Relaxed structures: Fm-3m ErSb(100) on P63/mmc Ru(0001)

5 cells of ErSb(100) on 15 of Ru(0001), with [031] along [7-5-20]; the film is strained by +2.5% and −1.4% in the plane and +0.1% along its normal. The learned potential PET-MAD placed the film on the substrate, for up to three pairs of terminations. DFT then relaxed up to 6 Å on each side of the interface, with the rest of the substrate held and the rest of the film rigid, and the same atoms of each slab alone.

The interface (20 Er, 90 Ru and 20 Sb atoms), relaxed in r2SCAN+rVV10:
130
Lattice="-2.6992 9.3502 0 -9.4471 -2.3375 0 0 0 35.84" pbc="T T F"
Ru -9.446 -0.78 6.695
Ru -6.747 -0.78 6.695
Ru -4.048 -0.78 6.695
Ru -8.097 1.557 6.695
Ru -5.397 1.557 6.695
Ru -2.698 1.557 6.695
Ru -9.446 3.895 6.695
Ru -6.747 3.895 6.695
Ru -4.048 3.895 6.695
Ru -1.349 3.895 6.695
Ru -10.796 6.232 6.695
Ru -8.097 6.232 6.695
Ru -5.397 6.232 6.695
Ru -2.698 6.232 6.695
Ru -4.048 8.57 6.695
Ru -8.097 -1.558 8.748
Ru -9.447 0.78 8.748
Ru -6.748 0.78 8.748
Ru -4.049 0.779 8.748
Ru -1.349 0.78 8.748
Ru -10.796 3.117 8.748
Ru -8.097 3.117 8.748
Ru -5.398 3.117 8.748
Ru -2.699 3.117 8.748
Ru -9.447 5.455 8.748
Ru -6.748 5.455 8.748
Ru -4.049 5.455 8.748
Ru -8.097 7.792 8.748
Ru -5.398 7.792 8.748
Ru -2.699 7.792 8.748
Ru -9.448 -0.78 10.899
Ru -6.749 -0.78 10.899
Ru -4.049 -0.78 10.899
Ru -8.098 1.557 10.899
Ru -5.399 1.557 10.899
Ru -2.7 1.557 10.899
Ru -9.448 3.895 10.899
Ru -6.749 3.895 10.899
Ru -4.049 3.895 10.899
Ru -1.35 3.895 10.899
Ru -10.797 6.232 10.899
Ru -8.098 6.232 10.899
Ru -5.399 6.232 10.899
Ru -2.7 6.232 10.899
Ru -4.049 8.57 10.899
Ru -8.099 -1.566 13.049
Ru -9.446 0.769 13.041
Ru -6.749 0.768 13.029
Ru -4.045 0.773 13.035
Ru -1.337 0.776 13.046
Ru -8.098 3.132 13.047
Ru -5.397 3.125 13.033
Ru -2.694 3.122 13.04
Ru -4.045 5.465 13.044
Ru -5.395 7.783 13.048
Ru -10.791 3.13 13.055
Ru -9.442 5.442 13.055
Ru -6.737 5.458 13.066
Ru -8.087 7.786 13.056
Ru -2.689 7.789 13.07
Ru -6.758 -0.777 15.136
Ru -8.096 1.576 15.127
Ru -5.412 1.568 15.11
Ru -2.704 1.564 15.117
Ru -1.351 3.918 15.143
Ru -9.45 -0.791 15.186
Ru -4.045 -0.776 15.176
Ru -9.454 3.892 15.21
Ru -6.755 3.9 15.167
Ru -4.046 3.911 15.154
Ru -10.794 6.25 15.198
Ru -8.098 6.238 15.192
Ru -2.703 6.236 15.196
Ru -5.407 6.254 15.211
Ru -4.059 8.587 15.174
Ru -6.748 0.786 17.122
Ru -2.681 3.133 17.147
Ru -9.435 0.788 17.211
Ru -4.09 0.816 17.206
Ru -1.378 0.795 17.24
Ru -5.362 3.085 17.21
Ru -8.094 -1.551 17.277
Ru -10.841 3.096 17.307
Ru -8.052 3.094 17.279
Ru -6.764 5.443 17.266
Ru -9.441 5.479 17.251
Ru -4.052 5.457 17.259
Ru -8.073 7.794 17.26
Ru -5.428 7.827 17.261
Ru -2.708 7.827 17.255
Sb -6.386 3.774 19.571
Sb -3.031 6.486 19.589
Sb -9.27 6.968 19.579
Sb -3.189 0.373 19.652
Er -0.167 0.247 19.832
Er -6.427 0.688 19.771
Sb -9.546 0.919 19.844
Er -3.197 3.424 19.791
Er -9.425 3.904 19.831
Er -6.155 6.759 19.85
Sb -0.209 0.212 22.843
Er -3.315 0.459 22.751
Sb -6.409 0.69 22.799
Er -9.533 0.926 22.788
Sb -3.212 3.504 22.817
Er -6.304 3.731 22.764
Sb -9.401 3.974 22.845
Er -3.053 6.531 22.769
Sb -6.158 6.765 22.841
Er -9.26 7.004 22.766
Sb -3.323 0.459 25.798
Sb -9.531 0.927 25.798
Sb -6.292 3.732 25.798
Sb -3.053 6.537 25.798
Sb -9.261 7.005 25.798
Er -0.219 0.223 25.88
Er -6.427 0.69 25.88
Er -3.188 3.495 25.88
Er -9.396 3.963 25.88
Er -6.157 6.768 25.88
Er -3.327 0.458 28.791
Er -9.535 0.926 28.791
Er -6.296 3.731 28.791
Er -3.057 6.536 28.791
Er -9.265 7.003 28.791
Sb -0.22 0.225 29.05
Sb -6.428 0.693 29.05
Sb -3.189 3.498 29.05
Sb -9.397 3.966 29.05
Sb -6.158 6.771 29.05

The strained slab of Fm-3m ErSb(100) alone (20 Er and 20 Sb atoms), relaxed in r2SCAN+rVV10:
40
Lattice="-2.6992 9.3502 0 -9.4471 -2.3375 0 0 0 23.04" pbc="T T F"
Sb -3.349 0.546 6.833
Sb -9.557 1.013 6.833
Sb -6.318 3.818 6.833
Sb -3.079 6.623 6.833
Sb -9.287 7.091 6.833
Er -0.245 0.312 7.085
Er -6.454 0.779 7.085
Er -3.215 3.584 7.085
Er -9.423 4.052 7.085
Er -6.184 6.857 7.085
Er -3.349 0.543 9.956
Er -9.557 1.011 9.956
Er -6.318 3.816 9.956
Er -3.079 6.621 9.956
Er -9.287 7.089 9.956
Sb -0.246 0.31 10.054
Sb -6.454 0.777 10.054
Sb -3.215 3.582 10.054
Sb -9.423 4.05 10.054
Sb -6.184 6.855 10.054
Sb -3.351 0.541 13.025
Sb -9.559 1.009 13.025
Sb -6.321 3.814 13.025
Sb -3.082 6.619 13.025
Sb -9.29 7.086 13.025
Er -0.247 0.305 13.106
Er -6.456 0.772 13.106
Er -3.217 3.577 13.106
Er -9.425 4.045 13.106
Er -6.186 6.85 13.106
Er -3.355 0.54 16.017
Er -9.563 1.007 16.017
Er -6.324 3.812 16.017
Er -3.085 6.618 16.017
Er -9.293 7.085 16.017
Sb -0.249 0.307 16.277
Sb -6.457 0.775 16.277
Sb -3.218 3.58 16.277
Sb -9.426 4.047 16.277
Sb -6.187 6.852 16.277
